Relaxed structures: Fd-3m Mg2GeO4(110) on Pm-3m BaZrO3(110)

1 cell of Mg2GeO4(110) on 2 of BaZrO3(110), with [1-10] along [1-10]; the film is strained by +2.1% and +2.1% in the plane and −0.9% along its normal. The learned potential PET-MAD placed the film on the substrate, for up to three pairs of terminations. DFT then relaxed up to 6 Å on each side of the interface, with the rest of the substrate held and the rest of the film rigid, and the same atoms of each slab alone.

The interface (14 Ba, 14 Ge, 28 Mg, 98 O and 14 Zr atoms), relaxed in r2SCAN+rVV10:
168
Lattice="0 5.9322 0 -8.3894 0 0 0 0 53.76" pbc="T T F"
O -6.289 4.788 6.621
O -2.095 4.788 6.621
Ba -8.388 0.053 7.616
Ba -4.193 0.053 7.616
O -8.386 2.798 7.563
O -4.192 2.798 7.563
Zr -6.291 3.191 7.688
Zr -2.096 3.191 7.688
O -6.291 1.334 9.01
O -2.096 1.334 9.01
O -6.294 4.259 9.335
O -2.099 4.259 9.335
Zr -6.292 0.036 10.619
Zr -2.097 0.036 10.619
O -4.194 5.914 10.618
O 0.001 5.914 10.618
Ba -4.194 2.973 10.665
Ba 0.001 2.973 10.665
O -6.292 1.483 12.117
O -2.097 1.483 12.117
O -6.292 4.449 12.117
O -2.097 4.449 12.117
Ba -4.195 0 13.6
Ba 0 0 13.6
Zr -6.292 2.966 13.6
O -4.195 2.966 13.6
Zr -2.097 2.966 13.6
O 0 2.966 13.6
O -6.292 1.483 15.083
O -2.097 1.483 15.083
O -6.292 4.449 15.083
O -2.097 4.449 15.083
Zr -6.292 0 16.567
O -4.195 0 16.567
Zr -2.097 0 16.567
O 0 0 16.567
Ba -4.195 2.966 16.567
Ba 0 2.966 16.567
O -6.292 1.483 18.05
O -2.097 1.483 18.05
O -6.292 4.449 18.05
O -2.097 4.449 18.05
Ba -4.195 0 19.533
Ba 0 0 19.533
Zr -6.292 2.966 19.533
O -4.195 2.966 19.533
Zr -2.097 2.966 19.533
O 0 2.966 19.533
O -6.292 1.483 21.016
O -2.097 1.483 21.016
O -6.292 4.449 21.016
O -2.097 4.449 21.016
Zr -6.319 0.001 22.507
Zr -2.087 0.013 22.489
O -4.191 0.057 22.481
Ba -4.213 2.939 22.481
Ba -8.358 2.962 22.48
O -0.004 5.867 22.464
O -6.133 4.376 23.913
O -6.361 1.413 24.036
O -2.039 1.477 24.01
O -2.186 4.473 23.989
O -8.386 3.07 25.281
Ba -4.303 5.764 25.285
O -4.142 2.762 25.434
Zr -2.033 3.005 25.391
Zr -6.343 2.997 25.491
Ba -0.058 5.885 25.747
O -6.316 4.563 26.857
O -2.395 4.576 26.886
O -6.049 1.703 27.061
O -2.024 1.701 27.073
Mg -4.023 1.965 27.285
Mg -6.298 0.197 28.381
O -4.176 0.265 28.378
O -0.001 0.318 28.397
Mg -6.388 3.216 28.495
O -0.017 3.181 28.496
Ge -3.165 4.725 28.478
Ge -1.004 1.761 28.569
O -4.238 3.314 28.609
Mg -0.035 4.731 29.783
O -6.319 1.718 29.916
O -2.171 1.741 29.919
O -6.318 4.722 29.89
O -2.093 4.734 29.884
Mg -4.284 1.739 29.974
O -4.227 0.227 31.335
O -0.032 0.275 31.319
Ge -7.385 1.74 31.345
Mg -2.118 3.231 31.342
O -0.023 3.211 31.334
Ge -5.279 4.702 31.341
Mg -2.118 0.26 31.35
O -4.232 3.247 31.371
O -6.321 1.739 32.787
Mg -4.225 1.741 32.78
O -2.129 1.744 32.774
O -6.325 4.71 32.787
O -2.127 4.704 32.773
Mg -0.032 4.707 32.78
O -4.226 0.25 34.22
Mg -6.323 0.257 34.219
O -0.031 0.266 34.219
Ge -1.074 1.733 34.22
Mg -6.323 3.224 34.219
O -4.209 3.249 34.219
O -0.047 3.199 34.22
Ge -3.183 4.715 34.22
O -6.322 1.738 35.652
Mg -4.227 1.741 35.659
O -2.13 1.744 35.666
O -6.324 4.71 35.653
O -2.126 4.705 35.666
Mg -0.03 4.707 35.659
O -4.242 0.233 37.099
Mg -2.129 0.258 37.098
O -0.015 0.283 37.098
Ge -7.377 1.748 37.099
O -4.226 3.232 37.098
Mg -2.128 3.223 37.098
O -0.031 3.216 37.099
Ge -5.269 4.699 37.099
O -6.321 1.739 38.545
Mg -4.225 1.741 38.538
O -2.129 1.744 38.532
O -6.325 4.71 38.544
O -2.127 4.704 38.531
Mg -0.032 4.707 38.538
O -4.226 0.25 39.977
Mg -6.323 0.257 39.977
O -0.031 0.266 39.977
Ge -1.074 1.733 39.978
Mg -6.323 3.224 39.977
O -4.209 3.249 39.977
O -0.047 3.199 39.977
Ge -3.183 4.715 39.978
O -6.322 1.738 41.41
Mg -4.227 1.741 41.417
O -2.13 1.744 41.423
O -6.324 4.71 41.41
O -2.126 4.705 41.424
Mg -0.03 4.707 41.417
Mg -2.071 0.295 42.841
O -0.01 0.259 42.843
Ge -7.399 1.741 42.848
Mg -2.07 3.187 42.842
O -0.009 3.224 42.843
O -4.227 0.201 42.904
O -4.229 3.28 42.905
Ge -5.326 4.708 42.876
O -6.291 1.74 44.225
O -2.076 4.707 44.236
Mg -4.248 1.741 44.29
O -2.18 1.741 44.28
O -6.283 4.706 44.408
Mg -0.027 4.707 44.462
Ge -3.416 4.706 45.296
O -0.023 0.321 45.697
O -0.025 3.161 45.698
O -4.222 0.197 45.773
Mg -6.449 0.411 45.768
Ge -1.068 1.74 45.795
Mg -6.45 3.068 45.768
O -4.22 3.282 45.776
O -5.892 1.741 47.05
Mg -3.998 1.74 47.121
O -2.12 1.739 47.148

The strained slab of Fd-3m Mg2GeO4(110) alone (14 Ge, 28 Mg and 56 O atoms), relaxed in r2SCAN+rVV10:
98
Lattice="0 5.9322 0 -8.3894 0 0 0 0 33.6" pbc="T T F"
O -2.117 1.742 6.745
Mg -4.003 1.74 6.753
O -5.9 1.74 6.851
O -4.214 0.196 8.124
Mg -6.454 0.411 8.124
Ge -1.07 1.74 8.103
Mg -6.453 3.069 8.124
O -4.216 3.284 8.125
O -0.028 0.318 8.202
O -0.027 3.161 8.202
Ge -3.411 4.706 8.598
Mg -0.027 4.706 9.442
O -6.285 4.706 9.498
Mg -4.246 1.739 9.595
O -2.178 1.74 9.622
O -6.294 1.739 9.671
O -2.075 4.705 9.667
O -4.231 0.204 11
O -4.232 3.273 10.999
Ge -5.323 4.705 11.026
Mg -2.073 0.292 11.057
O -0.01 0.259 11.056
Ge -7.398 1.739 11.053
Mg -2.073 3.186 11.057
O -0.008 3.221 11.056
O -6.322 1.737 12.489
Mg -4.225 1.739 12.482
O -2.13 1.742 12.476
O -6.326 4.708 12.488
O -2.128 4.702 12.475
Mg -0.033 4.705 12.482
O -4.227 0.248 13.921
Mg -6.324 0.255 13.921
O -0.032 0.264 13.921
Ge -1.075 1.731 13.922
Mg -6.324 3.222 13.921
O -4.21 3.247 13.921
O -0.048 3.197 13.921
Ge -3.183 4.713 13.922
O -6.323 1.736 15.354
Mg -4.227 1.739 15.361
O -2.131 1.742 15.367
O -6.325 4.708 15.354
O -2.127 4.703 15.367
Mg -0.031 4.705 15.361
O -4.243 0.231 16.8
Mg -2.129 0.256 16.8
O -0.015 0.281 16.8
Ge -7.378 1.746 16.8
O -4.226 3.23 16.8
Mg -2.129 3.221 16.8
O -0.032 3.214 16.8
Ge -5.269 4.697 16.801
O -6.322 1.737 18.246
Mg -4.225 1.739 18.24
O -2.13 1.742 18.233
O -6.326 4.708 18.246
O -2.128 4.702 18.233
Mg -0.033 4.705 18.239
O -4.227 0.248 19.679
Mg -6.324 0.255 19.679
O -0.032 0.264 19.679
Ge -1.075 1.731 19.68
Mg -6.324 3.222 19.679
O -4.21 3.247 19.679
O -0.048 3.197 19.679
Ge -3.183 4.713 19.679
O -6.323 1.736 21.112
Mg -4.227 1.739 21.118
O -2.131 1.742 21.125
O -6.325 4.708 21.112
O -2.127 4.703 21.125
Mg -0.031 4.705 21.119
Mg -2.071 0.293 22.543
O -0.011 0.257 22.544
Ge -7.4 1.739 22.55
Mg -2.071 3.185 22.543
O -0.009 3.222 22.545
O -4.228 0.199 22.606
O -4.23 3.278 22.607
Ge -5.327 4.706 22.577
O -6.291 1.738 23.927
O -2.077 4.705 23.938
Mg -4.248 1.739 23.992
O -2.181 1.739 23.982
O -6.283 4.704 24.11
Mg -0.028 4.705 24.164
Ge -3.417 4.704 24.998
O -0.023 0.319 25.399
O -0.026 3.159 25.4
O -4.223 0.195 25.475
Mg -6.45 0.409 25.47
Ge -1.068 1.738 25.497
Mg -6.451 3.067 25.47
O -4.22 3.28 25.477
O -5.893 1.739 26.752
Mg -3.999 1.738 26.823
O -2.12 1.737 26.849
